Relaxed surfaces of ZnTeGa3As3 (R3m)

Miller indices refer to the conventional cell with roughly a = 8.2 Å, c = 9.9 Å. A slab's termination, or an adsorbate's site, needn't be the most stable one. Unless it was free, the lattice is the bulk crystal's, which may come from another functional.

A (11-20) slab (9 As, 9 Ga, 3 Te and 3 Zn atoms), relaxed in r2SCAN+rVV10 with the first 8 atoms held:
24
Lattice="5.7571 0 0 -0.0569 8.1214 0 0 0 24.5903" pbc="T T F"
Te 1.439 2.05 11.211
Ga 5.658 4.217 11.211
As 1.413 6.148 11.211
Zn 5.633 8.026 11.211
Ga 2.947 6.12 13.123
As 4.358 0.04 13.235
As 4.329 4.101 13.268
Ga 2.975 2.059 13.379
As 1.617 2.052 6.91
Te 1.539 6.145 6.9
Zn 0.338 3.929 7.622
Ga 0.35 0.193 7.676
Ga 2.945 2.074 8.96
As 4.289 0.028 9.223
As 4.298 4.107 9.17
Ga 2.873 6.099 9.214
Ga 5.686 0.163 15.312
As 1.404 2.109 15.267
Te 1.401 6.091 15.31
Zn 5.554 3.958 15.4
Ga 3.217 2.067 16.868
Ga 3.466 6.098 16.978
As 4.553 0.104 17.504
As 4.446 4.012 17.613

A (11-20) slab (9 As, 9 Ga, 3 Te and 3 Zn atoms), relaxed in r2SCAN+rVV10:
24
Lattice="5.7571 0 0 -0.0569 8.1214 0 0 0 26.5363" pbc="T T F"
As 4.736 0.464 6.841
Ga 3.005 1.435 7.839
Te 1.49 6.208 8.887
Ga 5.525 0.088 9.117
As 1.323 2.032 9.361
Zn 0.206 4.149 9.61
Ga 2.969 2.025 11.169
As 4.206 4.138 11.218
Ga 2.762 6.16 11.243
As 4.245 8.111 11.248
Te 1.348 2.071 13.268
Ga 5.556 4.279 13.268
As 1.36 6.141 13.268
Zn 5.582 7.993 13.268
As 4.206 4.138 15.318
Ga 2.762 6.16 15.293
As 4.245 8.111 15.288
Ga 2.969 2.025 15.368
Zn 0.206 4.149 16.926
As 1.323 2.032 17.175
Ga 5.525 0.088 17.419
Te 1.49 6.208 17.649
Ga 3.005 1.435 18.697
As 4.736 0.464 19.695

A (11-20) slab (15 As, 15 Ga, 5 Te and 5 Zn atoms), relaxed in r2SCAN+rVV10 with the first 16 atoms held:
40
Lattice="5.7571 0 0 -0.0569 8.1214 0 0 0 32.7522" pbc="T T F"
Ga 2.947 6.12 13.123
As 4.358 0.04 13.235
As 4.329 4.101 13.268
Ga 2.975 2.059 13.379
Ga 5.686 0.156 15.292
As 1.441 2.087 15.292
Zn 5.662 3.965 15.292
Te 1.41 6.11 15.292
Ga 2.975 2.059 17.204
As 4.358 0.04 17.349
As 4.329 4.101 17.316
Ga 2.947 6.12 17.46
Te 1.439 2.05 19.373
Ga 5.658 4.217 19.373
As 1.413 6.148 19.373
Zn 5.633 8.026 19.373
As 1.644 2.051 6.898
Te 1.556 6.15 6.891
Zn 0.372 3.929 7.621
Ga 0.378 0.199 7.683
Ga 2.981 2.073 8.939
As 4.32 0.028 9.234
As 4.327 4.107 9.165
Ga 2.903 6.099 9.197
Te 1.469 2.059 11.188
Ga 5.661 4.217 11.227
As 1.429 6.14 11.184
Zn 5.658 8.028 11.24
Ga 2.94 6.106 21.281
As 4.361 0.028 21.405
Ga 2.996 2.07 21.515
As 4.36 4.11 21.457
As 1.425 2.104 23.412
Ga 5.698 0.164 23.474
Te 1.414 6.091 23.484
Zn 5.585 3.951 23.591
Ga 3.229 2.065 25.023
Ga 3.487 6.098 25.144
As 4.568 0.108 25.668
As 4.451 4.006 25.788
